Relaxed crystal structures

KMnSb (P4/nmm), relaxed in r2SCAN:
{"group": "P4/nmm", "origin": 1, "cell": {"a": 4.658, "c": 8.193}, "sites": [["Mn", "2a", 0, 0, 0], ["Sb", "2c", 0, 0.5, 0.1907], ["K", "2c", 0, 0.5, 0.6526]]}

KMn2FeS4 (P2/c), relaxed in r2SCAN:
{"group": "P2/c", "cell": {"a": 7.195, "b": 5.803, "c": 10.462, "beta": 109.32}, "sites": [["K", "2e", 0, 0.4649, 0.25], ["Fe", "2f", 0.5, 0.7508, 0.25], ["Mn", "4g", 0.4871, 0.2379, 0.0193], ["S", "4g", 0.2974, 0.0315, 0.8304], ["S", "4g", 0.3084, 0.4608, 0.5755]]}

KMn2FeS4 (P2/c), relaxed in r2SCAN:
{"group": "P2/n", "cell": {"a": 5.539, "b": 5.546, "c": 13.48, "beta": 89.28}, "sites": [["K", "2a", 0, 0, 0], ["Fe", "2e", 0.25, 0.2576, 0.25], ["Mn", "2e", 0.25, 0.7561, 0.25], ["Mn", "2f", 0.75, 0.2658, 0.25], ["S", "4g", 0.4884, 0.0237, 0.1535], ["S", "4g", 0.0215, 0.4909, 0.1514]]}

KMn2FeS4 (C2/m), relaxed in r2SCAN:
{"group": "C2/m", "cell": {"a": 5.616, "b": 23.324, "c": 5.61, "beta": 88.56}, "sites": [["K", "4i", 0.2547, 0, 0.7456], ["Fe", "4g", 0, 0.1379, 0], ["Mn", "4g", 0, 0.643, 0], ["Mn", "4h", 0, 0.1417, 0.5], ["S", "8j", 0.2353, 0.0818, 0.2337], ["S", "8j", 0.2296, 0.1931, 0.7672]]}

KMn2FeS4 (P2/c), relaxed in r2SCAN:
{"group": "P2/c", "cell": {"a": 7.157, "b": 11.027, "c": 5.509, "beta": 108.95}, "sites": [["K", "2f", 0.5, 0.3569, 0.75], ["Fe", "2e", 0, 0.9939, 0.25], ["Mn", "2e", 0, 0.2515, 0.25], ["Mn", "2e", 0, 0.5134, 0.25], ["S", "4g", 0.1902, 0.1108, 0.5648], ["S", "4g", 0.2089, 0.3819, 0.1159]]}

KCoMn2S4 (P2/c), relaxed in r2SCAN:
{"group": "P2/n", "cell": {"a": 5.523, "b": 5.529, "c": 13.411, "beta": 89.26}, "sites": [["K", "2a", 0, 0, 0], ["Co", "2e", 0.25, 0.2571, 0.25], ["Mn", "2e", 0.25, 0.7572, 0.25], ["Mn", "2f", 0.75, 0.2682, 0.25], ["S", "4g", 0.4864, 0.027, 0.1536], ["S", "4g", 0.0247, 0.4891, 0.1511]]}

KMn4AsS3 (Cmcm), relaxed in r2SCAN:
{"group": "Cmcm", "cell": {"a": 5.71, "b": 14.069, "c": 11.434}, "sites": [["K", "4a", 0, 0, 0], ["Mn", "16h", 0.2477, 0.2433, 0.1268], ["As", "4c", 0, 0.1362, 0.25], ["S", "4c", 0, 0.837, 0.25], ["S", "8f", 0, 0.658, -0.006]]}

KMn2AsS (Cmmm), relaxed in r2SCAN:
{"group": "Cmmm", "cell": {"a": 5.778, "b": 13.794, "c": 5.779}, "sites": [["K", "2b", 0.5, 0, 0], ["K", "2d", 0, 0, 0.5], ["Mn", "8m", 0.25, 0.25, 0.2464], ["As", "4i", 0, 0.1419, 0], ["S", "4j", 0, 0.3455, 0.5]]}

KMn2AsS (Pnma), relaxed in r2SCAN:
{"group": "Pnma", "cell": {"a": 9.909, "b": 4.188, "c": 10.722}, "sites": [["K", "4c", 0.2541, 0.25, 0.3208], ["Mn", "4c", 0.0405, 0.25, 0.6073], ["Mn", "4c", 0.0892, 0.25, 0.046], ["As", "4c", 0.4729, 0.25, 0.6654], ["S", "4c", 0.3492, 0.25, 0.0352]]}
